Relaxed structures from a DFT study of the Ir adatom on fcc Ir(111)

They can include metastable forms and reference structures, such as a clean host or a free molecule. Learned potentials proposed many of the starting structures, and made any amorphous part.

The clean face (Ir5), relaxed in r2SCAN with the first 2 atoms held:
5
Lattice="2.7188 0 0 1.3594 2.3546 0 0 0 24" pbc="T T F"
Ir 1.359 0.785 6.5
Ir 0 0 8.72
Ir 2.719 1.57 10.928
Ir 1.359 0.785 13.145
Ir 0 0 15.316

A slab (Ir80), relaxed in r2SCAN with the first 32 atoms held:
80
Lattice="-5.4376 9.4182 0 -10.8752 0 0 0 0 24" pbc="T T F"
Ir -9.516 0.785 6.5
Ir -6.797 0.785 6.5
Ir -4.078 0.785 6.5
Ir -1.359 0.785 6.5
Ir -10.875 3.139 6.5
Ir -8.156 3.139 6.5
Ir -5.438 3.139 6.5
Ir -2.719 3.139 6.5
Ir -12.235 5.494 6.5
Ir -9.516 5.494 6.5
Ir -6.797 5.494 6.5
Ir -4.078 5.494 6.5
Ir -13.594 7.848 6.5
Ir -10.875 7.848 6.5
Ir -8.156 7.848 6.5
Ir -5.438 7.848 6.5
Ir -8.156 0 8.72
Ir -5.438 0 8.72
Ir -2.719 0 8.72
Ir 0 0 8.72
Ir -9.516 2.355 8.72
Ir -6.797 2.355 8.72
Ir -4.078 2.355 8.72
Ir -1.359 2.355 8.72
Ir -10.875 4.709 8.72
Ir -8.156 4.709 8.72
Ir -5.438 4.709 8.72
Ir -2.719 4.709 8.72
Ir -12.235 7.064 8.72
Ir -9.516 7.064 8.72
Ir -6.797 7.064 8.72
Ir -4.078 7.064 8.72
Ir -10.875 1.57 10.926
Ir -8.156 1.57 10.926
Ir -5.438 1.57 10.926
Ir -2.719 1.57 10.926
Ir -12.235 3.924 10.926
Ir -9.516 3.924 10.926
Ir -6.797 3.924 10.926
Ir -4.078 3.924 10.926
Ir -13.594 6.279 10.926
Ir -10.875 6.279 10.926
Ir -8.156 6.279 10.926
Ir -5.438 6.279 10.926
Ir -14.953 8.633 10.926
Ir -12.235 8.633 10.926
Ir -9.516 8.633 10.926
Ir -6.797 8.633 10.926
Ir -9.516 0.785 13.142
Ir -6.797 0.785 13.142
Ir -4.078 0.785 13.142
Ir -1.359 0.785 13.142
Ir -10.875 3.139 13.142
Ir -8.156 3.139 13.142
Ir -5.438 3.139 13.142
Ir -2.719 3.139 13.142
Ir -12.235 5.494 13.142
Ir -9.516 5.494 13.142
Ir -6.797 5.494 13.142
Ir -4.078 5.494 13.142
Ir -13.594 7.848 13.142
Ir -10.875 7.848 13.142
Ir -8.156 7.848 13.142
Ir -5.438 7.848 13.142
Ir -8.156 0 15.313
Ir -5.438 0 15.313
Ir -2.719 0 15.313
Ir 0 0 15.313
Ir -9.516 2.355 15.313
Ir -6.797 2.355 15.313
Ir -4.078 2.355 15.313
Ir -1.359 2.355 15.313
Ir -10.875 4.709 15.313
Ir -8.156 4.709 15.313
Ir -5.438 4.709 15.313
Ir -2.719 4.709 15.313
Ir -12.235 7.064 15.313
Ir -9.516 7.064 15.313
Ir -6.797 7.064 15.313
Ir -4.078 7.064 15.313

A slab (Ir81), relaxed in r2SCAN with the first 32 atoms held:
81
Lattice="-5.4376 9.4182 0 -10.8752 0 0 0 0 24" pbc="T T F"
Ir -9.516 0.785 6.5
Ir -6.797 0.785 6.5
Ir -4.078 0.785 6.5
Ir -1.359 0.785 6.5
Ir -10.875 3.139 6.5
Ir -8.156 3.139 6.5
Ir -5.438 3.139 6.5
Ir -2.719 3.139 6.5
Ir -12.235 5.494 6.5
Ir -9.516 5.494 6.5
Ir -6.797 5.494 6.5
Ir -4.078 5.494 6.5
Ir -13.594 7.848 6.5
Ir -10.875 7.848 6.5
Ir -8.156 7.848 6.5
Ir -5.438 7.848 6.5
Ir -8.156 0 8.72
Ir -5.438 0 8.72
Ir -2.719 0 8.72
Ir 0 0 8.72
Ir -9.516 2.355 8.72
Ir -6.797 2.355 8.72
Ir -4.078 2.355 8.72
Ir -1.359 2.355 8.72
Ir -10.875 4.709 8.72
Ir -8.156 4.709 8.72
Ir -5.438 4.709 8.72
Ir -2.719 4.709 8.72
Ir -12.235 7.064 8.72
Ir -9.516 7.064 8.72
Ir -6.797 7.064 8.72
Ir -4.078 7.064 8.72
Ir -10.878 1.571 10.934
Ir -8.154 1.571 10.934
Ir -5.431 1.572 10.92
Ir -2.725 1.572 10.92
Ir -12.24 3.928 10.92
Ir -9.516 3.921 10.926
Ir -6.792 3.928 10.92
Ir -4.078 3.924 10.938
Ir -13.593 6.272 10.92
Ir -10.877 6.278 10.924
Ir -8.155 6.278 10.924
Ir -5.439 6.272 10.92
Ir -14.953 8.63 10.934
Ir -12.237 8.635 10.926
Ir -9.516 8.635 10.924
Ir -6.794 8.635 10.926
Ir -4.078 0.785 13.139
Ir -5.446 3.134 13.134
Ir -2.71 3.134 13.134
Ir -12.235 5.494 13.139
Ir -9.516 5.496 13.129
Ir -6.797 5.494 13.139
Ir -4.078 5.503 13.134
Ir -10.873 7.847 13.129
Ir -8.158 7.847 13.129
Ir -9.516 0.785 13.165
Ir -6.809 0.78 13.151
Ir -1.347 0.78 13.151
Ir -10.866 3.131 13.151
Ir -8.166 3.131 13.151
Ir -13.596 7.861 13.151
Ir -5.435 7.861 13.151
Ir -6.772 2.369 15.31
Ir -4.078 2.361 15.308
Ir -1.384 2.369 15.31
Ir -10.881 4.723 15.309
Ir -8.15 4.723 15.309
Ir -5.432 4.706 15.308
Ir -2.724 4.705 15.308
Ir -4.078 7.035 15.31
Ir -12.225 7.051 15.309
Ir -9.516 7.063 15.305
Ir -6.806 7.051 15.309
Ir -10.859 9.416 15.309
Ir -8.172 9.416 15.309
Ir -9.516 2.491 15.389
Ir -13.475 9.349 15.389
Ir -5.556 9.349 15.39
Ir -9.516 0.785 17.133

A slab (Ir81), relaxed in r2SCAN with the first 32 atoms held:
81
Lattice="-5.4376 9.4182 0 -10.8752 0 0 0 0 24" pbc="T T F"
Ir -9.516 0.785 6.5
Ir -6.797 0.785 6.5
Ir -4.078 0.785 6.5
Ir -1.359 0.785 6.5
Ir -10.875 3.139 6.5
Ir -8.156 3.139 6.5
Ir -5.438 3.139 6.5
Ir -2.719 3.139 6.5
Ir -12.235 5.494 6.5
Ir -9.516 5.494 6.5
Ir -6.797 5.494 6.5
Ir -4.078 5.494 6.5
Ir -13.594 7.848 6.5
Ir -10.875 7.848 6.5
Ir -8.156 7.848 6.5
Ir -5.438 7.848 6.5
Ir -8.156 0 8.72
Ir -5.438 0 8.72
Ir -2.719 0 8.72
Ir 0 0 8.72
Ir -9.516 2.355 8.72
Ir -6.797 2.355 8.72
Ir -4.078 2.355 8.72
Ir -1.359 2.355 8.72
Ir -10.875 4.709 8.72
Ir -8.156 4.709 8.72
Ir -5.438 4.709 8.72
Ir -2.719 4.709 8.72
Ir -12.235 7.064 8.72
Ir -9.516 7.064 8.72
Ir -6.797 7.064 8.72
Ir -4.078 7.064 8.72
Ir -10.875 1.574 10.934
Ir -8.156 1.569 10.927
Ir -5.438 1.574 10.934
Ir -2.719 1.57 10.927
Ir -12.247 3.931 10.907
Ir -9.52 3.922 10.934
Ir -6.793 3.922 10.934
Ir -4.066 3.931 10.907
Ir -13.594 6.264 10.907
Ir -10.875 6.279 10.927
Ir -8.156 6.276 10.926
Ir -5.438 6.279 10.927
Ir -14.949 8.631 10.934
Ir -12.239 8.631 10.934
Ir -9.518 8.634 10.926
Ir -6.795 8.634 10.926
Ir -4.082 0.783 13.14
Ir -1.355 0.783 13.14
Ir -10.866 3.134 13.145
Ir -5.447 3.134 13.145
Ir -2.719 3.139 13.125
Ir -12.235 5.494 13.125
Ir -9.513 5.491 13.14
Ir -6.8 5.491 13.141
Ir -4.078 5.494 13.125
Ir -8.156 7.848 13.135
Ir -13.594 7.859 13.145
Ir -10.876 7.853 13.14
Ir -5.437 7.853 13.141
Ir -9.505 0.791 13.159
Ir -6.808 0.791 13.159
Ir -8.156 3.126 13.159
Ir -12.237 2.362 15.302
Ir -4.075 2.362 15.302
Ir -10.884 4.707 15.302
Ir -8.156 4.745 15.314
Ir -5.429 4.707 15.302
Ir -2.719 4.709 15.295
Ir -14.948 7.057 15.302
Ir -12.24 7.057 15.302
Ir -9.513 7.065 15.313
Ir -6.8 7.065 15.313
Ir -10.844 9.4 15.314
Ir -8.156 9.415 15.313
Ir -5.469 9.4 15.314
Ir -9.605 2.406 15.421
Ir -6.708 2.406 15.421
Ir -13.594 9.315 15.421
Ir -8.156 1.569 17.207

The clean face (Ir6), relaxed in r2SCAN with the first 3 atoms held:
6
Lattice="2.7188 0 0 1.3594 2.3546 0 0 0 26" pbc="T T F"
Ir 2.719 1.57 6.5
Ir 1.359 0.785 8.72
Ir 0 0 10.94
Ir 2.719 1.57 13.171
Ir 1.359 0.785 15.379
Ir 0 0 17.549

A slab (Ir150), relaxed in r2SCAN with the first 75 atoms held:
150
Lattice="-6.797 11.7728 0 -13.5941 0 0 0 0 26" pbc="T T F"
Ir -13.594 1.57 6.5
Ir -10.875 1.57 6.5
Ir -8.156 1.57 6.5
Ir -5.438 1.57 6.5
Ir -2.719 1.57 6.5
Ir -14.954 3.924 6.5
Ir -12.235 3.924 6.5
Ir -9.516 3.924 6.5
Ir -6.797 3.924 6.5
Ir -4.078 3.924 6.5
Ir -16.313 6.279 6.5
Ir -13.594 6.279 6.5
Ir -10.875 6.279 6.5
Ir -8.156 6.279 6.5
Ir -5.438 6.279 6.5
Ir -17.672 8.633 6.5
Ir -14.954 8.633 6.5
Ir -12.235 8.633 6.5
Ir -9.516 8.633 6.5
Ir -6.797 8.633 6.5
Ir -19.032 10.988 6.5
Ir -16.313 10.988 6.5
Ir -13.594 10.988 6.5
Ir -10.875 10.988 6.5
Ir -8.156 10.988 6.5
Ir -12.235 0.785 8.72
Ir -9.516 0.785 8.72
Ir -6.797 0.785 8.72
Ir -4.078 0.785 8.72
Ir -1.359 0.785 8.72
Ir -13.594 3.139 8.72
Ir -10.875 3.139 8.72
Ir -8.156 3.139 8.72
Ir -5.438 3.139 8.72
Ir -2.719 3.139 8.72
Ir -14.954 5.494 8.72
Ir -12.235 5.494 8.72
Ir -9.516 5.494 8.72
Ir -6.797 5.494 8.72
Ir -4.078 5.494 8.72
Ir -16.313 7.849 8.72
Ir -13.594 7.849 8.72
Ir -10.875 7.849 8.72
Ir -8.156 7.849 8.72
Ir -5.438 7.849 8.72
Ir -17.672 10.203 8.72
Ir -14.954 10.203 8.72
Ir -12.235 10.203 8.72
Ir -9.516 10.203 8.72
Ir -6.797 10.203 8.72
Ir -10.875 0 10.94
Ir -8.156 0 10.94
Ir -5.438 0 10.94
Ir -2.719 0 10.94
Ir 0 0 10.94
Ir -12.235 2.355 10.94
Ir -9.516 2.355 10.94
Ir -6.797 2.355 10.94
Ir -4.078 2.355 10.94
Ir -1.359 2.355 10.94
Ir -13.594 4.709 10.94
Ir -10.875 4.709 10.94
Ir -8.156 4.709 10.94
Ir -5.438 4.709 10.94
Ir -2.719 4.709 10.94
Ir -14.954 7.064 10.94
Ir -12.235 7.064 10.94
Ir -9.516 7.064 10.94
Ir -6.797 7.064 10.94
Ir -4.078 7.064 10.94
Ir -16.313 9.418 10.94
Ir -13.594 9.418 10.94
Ir -10.875 9.418 10.94
Ir -8.156 9.418 10.94
Ir -5.438 9.418 10.94
Ir -13.594 1.57 13.176
Ir -10.875 1.57 13.176
Ir -8.156 1.57 13.176
Ir -5.438 1.57 13.176
Ir -2.719 1.57 13.176
Ir -14.954 3.924 13.176
Ir -12.235 3.924 13.176
Ir -9.516 3.924 13.176
Ir -6.797 3.924 13.176
Ir -4.078 3.924 13.176
Ir -16.313 6.279 13.176
Ir -13.594 6.279 13.176
Ir -10.875 6.279 13.176
Ir -8.156 6.279 13.176
Ir -5.438 6.279 13.176
Ir -17.672 8.633 13.176
Ir -14.954 8.633 13.176
Ir -12.235 8.633 13.176
Ir -9.516 8.633 13.176
Ir -6.797 8.633 13.176
Ir -19.032 10.988 13.176
Ir -16.313 10.988 13.176
Ir -13.594 10.988 13.176
Ir -10.875 10.988 13.176
Ir -8.156 10.988 13.176
Ir -12.235 0.785 15.385
Ir -9.516 0.785 15.385
Ir -6.797 0.785 15.385
Ir -4.078 0.785 15.385
Ir -1.359 0.785 15.385
Ir -13.594 3.139 15.385
Ir -10.875 3.139 15.385
Ir -8.156 3.139 15.385
Ir -5.438 3.139 15.385
Ir -2.719 3.139 15.385
Ir -14.954 5.494 15.385
Ir -12.235 5.494 15.385
Ir -9.516 5.494 15.385
Ir -6.797 5.494 15.385
Ir -4.078 5.494 15.385
Ir -16.313 7.849 15.385
Ir -13.594 7.849 15.385
Ir -10.875 7.849 15.385
Ir -8.156 7.849 15.385
Ir -5.438 7.849 15.385
Ir -17.672 10.203 15.385
Ir -14.954 10.203 15.385
Ir -12.235 10.203 15.385
Ir -9.516 10.203 15.385
Ir -6.797 10.203 15.385
Ir -10.875 0 17.552
Ir -8.156 0 17.552
Ir -5.438 0 17.552
Ir -2.719 0 17.552
Ir 0 0 17.552
Ir -12.235 2.355 17.552
Ir -9.516 2.355 17.552
Ir -6.797 2.355 17.552
Ir -4.078 2.355 17.552
Ir -1.359 2.355 17.552
Ir -13.594 4.709 17.552
Ir -10.875 4.709 17.552
Ir -8.156 4.709 17.552
Ir -5.438 4.709 17.552
Ir -2.719 4.709 17.552
Ir -14.954 7.064 17.552
Ir -12.235 7.064 17.552
Ir -9.516 7.064 17.552
Ir -6.797 7.064 17.552
Ir -4.078 7.064 17.552
Ir -16.313 9.418 17.552
Ir -13.594 9.418 17.552
Ir -10.875 9.418 17.552
Ir -8.156 9.418 17.552
Ir -5.438 9.418 17.552

A slab (Ir151), relaxed in r2SCAN with the first 75 atoms held:
151
Lattice="-6.797 11.7728 0 -13.5941 0 0 0 0 26" pbc="T T F"
Ir -13.594 1.57 6.5
Ir -10.875 1.57 6.5
Ir -8.156 1.57 6.5
Ir -5.438 1.57 6.5
Ir -2.719 1.57 6.5
Ir -14.954 3.924 6.5
Ir -12.235 3.924 6.5
Ir -9.516 3.924 6.5
Ir -6.797 3.924 6.5
Ir -4.078 3.924 6.5
Ir -16.313 6.279 6.5
Ir -13.594 6.279 6.5
Ir -10.875 6.279 6.5
Ir -8.156 6.279 6.5
Ir -5.438 6.279 6.5
Ir -17.672 8.633 6.5
Ir -14.954 8.633 6.5
Ir -12.235 8.633 6.5
Ir -9.516 8.633 6.5
Ir -6.797 8.633 6.5
Ir -19.032 10.988 6.5
Ir -16.313 10.988 6.5
Ir -13.594 10.988 6.5
Ir -10.875 10.988 6.5
Ir -8.156 10.988 6.5
Ir -12.235 0.785 8.72
Ir -9.516 0.785 8.72
Ir -6.797 0.785 8.72
Ir -4.078 0.785 8.72
Ir -1.359 0.785 8.72
Ir -13.594 3.139 8.72
Ir -10.875 3.139 8.72
Ir -8.156 3.139 8.72
Ir -5.438 3.139 8.72
Ir -2.719 3.139 8.72
Ir -14.954 5.494 8.72
Ir -12.235 5.494 8.72
Ir -9.516 5.494 8.72
Ir -6.797 5.494 8.72
Ir -4.078 5.494 8.72
Ir -16.313 7.849 8.72
Ir -13.594 7.849 8.72
Ir -10.875 7.849 8.72
Ir -8.156 7.849 8.72
Ir -5.438 7.849 8.72
Ir -17.672 10.203 8.72
Ir -14.954 10.203 8.72
Ir -12.235 10.203 8.72
Ir -9.516 10.203 8.72
Ir -6.797 10.203 8.72
Ir -10.875 0 10.94
Ir -8.156 0 10.94
Ir -5.438 0 10.94
Ir -2.719 0 10.94
Ir 0 0 10.94
Ir -12.235 2.355 10.94
Ir -9.516 2.355 10.94
Ir -6.797 2.355 10.94
Ir -4.078 2.355 10.94
Ir -1.359 2.355 10.94
Ir -13.594 4.709 10.94
Ir -10.875 4.709 10.94
Ir -8.156 4.709 10.94
Ir -5.438 4.709 10.94
Ir -2.719 4.709 10.94
Ir -14.954 7.064 10.94
Ir -12.235 7.064 10.94
Ir -9.516 7.064 10.94
Ir -6.797 7.064 10.94
Ir -4.078 7.064 10.94
Ir -16.313 9.418 10.94
Ir -13.594 9.418 10.94
Ir -10.875 9.418 10.94
Ir -8.156 9.418 10.94
Ir -5.438 9.418 10.94
Ir -13.597 1.572 13.186
Ir -10.872 1.572 13.186
Ir -8.151 1.571 13.168
Ir -5.438 1.572 13.174
Ir -2.724 1.571 13.169
Ir -14.957 3.928 13.169
Ir -12.235 3.92 13.176
Ir -9.512 3.928 13.169
Ir -6.797 3.924 13.178
Ir -4.078 3.924 13.178
Ir -16.314 6.278 13.175
Ir -13.595 6.278 13.174
Ir -10.874 6.278 13.174
Ir -8.155 6.278 13.174
Ir -5.438 6.279 13.178
Ir -17.671 8.628 13.169
Ir -14.955 8.633 13.174
Ir -12.235 8.633 13.172
Ir -9.514 8.633 13.174
Ir -6.798 8.628 13.169
Ir -19.032 10.984 13.186
Ir -16.317 10.99 13.175
Ir -13.594 10.99 13.174
Ir -10.875 10.99 13.174
Ir -8.153 10.99 13.175
Ir -12.234 0.785 15.421
Ir -9.524 0.783 15.392
Ir -6.797 0.785 15.382
Ir -4.078 0.785 15.382
Ir -1.351 0.783 15.392
Ir -13.588 3.133 15.392
Ir -10.881 3.133 15.392
Ir -8.162 3.136 15.382
Ir -5.438 3.14 15.38
Ir -2.713 3.136 15.382
Ir -14.954 5.494 15.382
Ir -12.235 5.493 15.376
Ir -9.516 5.494 15.382
Ir -6.796 5.494 15.38
Ir -4.079 5.494 15.38
Ir -16.313 7.849 15.382
Ir -13.595 7.848 15.376
Ir -10.874 7.848 15.376
Ir -8.156 7.849 15.382
Ir -5.438 7.855 15.382
Ir -17.675 10.211 15.392
Ir -14.954 10.203 15.376
Ir -12.235 10.204 15.376
Ir -9.515 10.203 15.376
Ir -6.794 10.211 15.392
Ir -5.438 4.709 17.548
Ir -14.95 7.066 17.544
Ir -12.235 7.078 17.548
Ir -9.519 7.066 17.544
Ir -13.581 9.411 17.548
Ir -10.888 9.411 17.548
Ir -12.235 11.769 17.544
Ir -8.141 0.002 17.556
Ir -2.734 0.002 17.556
Ir -9.5 2.364 17.554
Ir -6.786 2.355 17.552
Ir -4.09 2.355 17.552
Ir -1.375 2.364 17.554
Ir -12.235 2.507 17.631
Ir -13.603 4.721 17.556
Ir -10.866 4.721 17.556
Ir -8.15 4.719 17.552
Ir -2.725 4.718 17.552
Ir -6.802 7.054 17.552
Ir -4.073 7.054 17.552
Ir -16.307 9.404 17.556
Ir -8.162 9.404 17.556
Ir -5.438 9.4 17.554
Ir -17.54 11.697 17.631
Ir -6.929 11.696 17.631
Ir -12.235 0.784 19.358

A slab (Ir151), relaxed in r2SCAN with the first 75 atoms held:
151
Lattice="-6.797 11.7728 0 -13.5941 0 0 0 0 26" pbc="T T F"
Ir -13.594 1.57 6.5
Ir -10.875 1.57 6.5
Ir -8.156 1.57 6.5
Ir -5.438 1.57 6.5
Ir -2.719 1.57 6.5
Ir -14.954 3.924 6.5
Ir -12.235 3.924 6.5
Ir -9.516 3.924 6.5
Ir -6.797 3.924 6.5
Ir -4.078 3.924 6.5
Ir -16.313 6.279 6.5
Ir -13.594 6.279 6.5
Ir -10.875 6.279 6.5
Ir -8.156 6.279 6.5
Ir -5.438 6.279 6.5
Ir -17.672 8.633 6.5
Ir -14.954 8.633 6.5
Ir -12.235 8.633 6.5
Ir -9.516 8.633 6.5
Ir -6.797 8.633 6.5
Ir -19.032 10.988 6.5
Ir -16.313 10.988 6.5
Ir -13.594 10.988 6.5
Ir -10.875 10.988 6.5
Ir -8.156 10.988 6.5
Ir -12.235 0.785 8.72
Ir -9.516 0.785 8.72
Ir -6.797 0.785 8.72
Ir -4.078 0.785 8.72
Ir -1.359 0.785 8.72
Ir -13.594 3.139 8.72
Ir -10.875 3.139 8.72
Ir -8.156 3.139 8.72
Ir -5.438 3.139 8.72
Ir -2.719 3.139 8.72
Ir -14.954 5.494 8.72
Ir -12.235 5.494 8.72
Ir -9.516 5.494 8.72
Ir -6.797 5.494 8.72
Ir -4.078 5.494 8.72
Ir -16.313 7.849 8.72
Ir -13.594 7.849 8.72
Ir -10.875 7.849 8.72
Ir -8.156 7.849 8.72
Ir -5.438 7.849 8.72
Ir -17.672 10.203 8.72
Ir -14.954 10.203 8.72
Ir -12.235 10.203 8.72
Ir -9.516 10.203 8.72
Ir -6.797 10.203 8.72
Ir -10.875 0 10.94
Ir -8.156 0 10.94
Ir -5.438 0 10.94
Ir -2.719 0 10.94
Ir 0 0 10.94
Ir -12.235 2.355 10.94
Ir -9.516 2.355 10.94
Ir -6.797 2.355 10.94
Ir -4.078 2.355 10.94
Ir -1.359 2.355 10.94
Ir -13.594 4.709 10.94
Ir -10.875 4.709 10.94
Ir -8.156 4.709 10.94
Ir -5.438 4.709 10.94
Ir -2.719 4.709 10.94
Ir -14.954 7.064 10.94
Ir -12.235 7.064 10.94
Ir -9.516 7.064 10.94
Ir -6.797 7.064 10.94
Ir -4.078 7.064 10.94
Ir -16.313 9.418 10.94
Ir -13.594 9.418 10.94
Ir -10.875 9.418 10.94
Ir -8.156 9.418 10.94
Ir -5.438 9.418 10.94
Ir -13.594 1.57 13.173
Ir -10.875 1.568 13.176
Ir -8.156 1.566 13.176
Ir -5.438 1.568 13.176
Ir -2.719 1.57 13.173
Ir -14.953 3.911 13.153
Ir -12.236 3.925 13.176
Ir -9.516 3.924 13.175
Ir -6.797 3.924 13.175
Ir -4.077 3.925 13.176
Ir -16.308 6.276 13.184
Ir -13.599 6.276 13.184
Ir -10.878 6.281 13.176
Ir -8.156 6.279 13.175
Ir -5.434 6.281 13.176
Ir -17.672 8.639 13.184
Ir -14.953 8.633 13.182
Ir -12.235 8.639 13.184
Ir -9.517 8.634 13.176
Ir -6.796 8.634 13.176
Ir -19.043 10.995 13.153
Ir -16.317 10.985 13.184
Ir -13.589 10.985 13.184
Ir -10.864 10.995 13.153
Ir -8.156 10.988 13.173
Ir -12.236 0.784 15.376
Ir -9.512 0.78 15.387
Ir -6.8 0.78 15.387
Ir -4.077 0.784 15.376
Ir -1.359 0.785 15.375
Ir -13.595 3.139 15.376
Ir -10.875 3.139 15.379
Ir -8.156 3.139 15.381
Ir -5.437 3.139 15.379
Ir -2.718 3.139 15.376
Ir -14.953 5.5 15.386
Ir -12.237 5.499 15.387
Ir -9.516 5.494 15.381
Ir -6.797 5.494 15.381
Ir -4.076 5.499 15.387
Ir -10.881 7.848 15.387
Ir -8.156 7.849 15.379
Ir -5.432 7.848 15.387
Ir -16.3 7.856 15.408
Ir -13.607 7.856 15.408
Ir -17.667 10.2 15.386
Ir -14.953 10.188 15.408
Ir -12.24 10.2 15.386
Ir -9.516 10.204 15.376
Ir -6.797 10.204 15.376
Ir -10.883 0 17.548
Ir -5.43 0 17.548
Ir -2.706 0.008 17.545
Ir -0.013 0.008 17.545
Ir -1.359 2.339 17.545
Ir -12.233 2.355 17.546
Ir -4.08 2.355 17.546
Ir -13.598 4.702 17.548
Ir -2.715 4.702 17.548
Ir -10.872 9.425 17.548
Ir -8.156 9.416 17.546
Ir -5.441 9.425 17.548
Ir -8.156 0.031 17.562
Ir -9.523 2.363 17.551
Ir -6.79 2.363 17.551
Ir -10.871 4.698 17.551
Ir -8.156 4.709 17.55
Ir -5.441 4.698 17.551
Ir -12.208 7.048 17.562
Ir -4.105 7.048 17.562
Ir -9.504 7.066 17.551
Ir -6.808 7.066 17.551
Ir -14.954 6.923 17.668
Ir -16.434 9.489 17.667
Ir -13.473 9.489 17.667
Ir -14.953 8.632 19.4
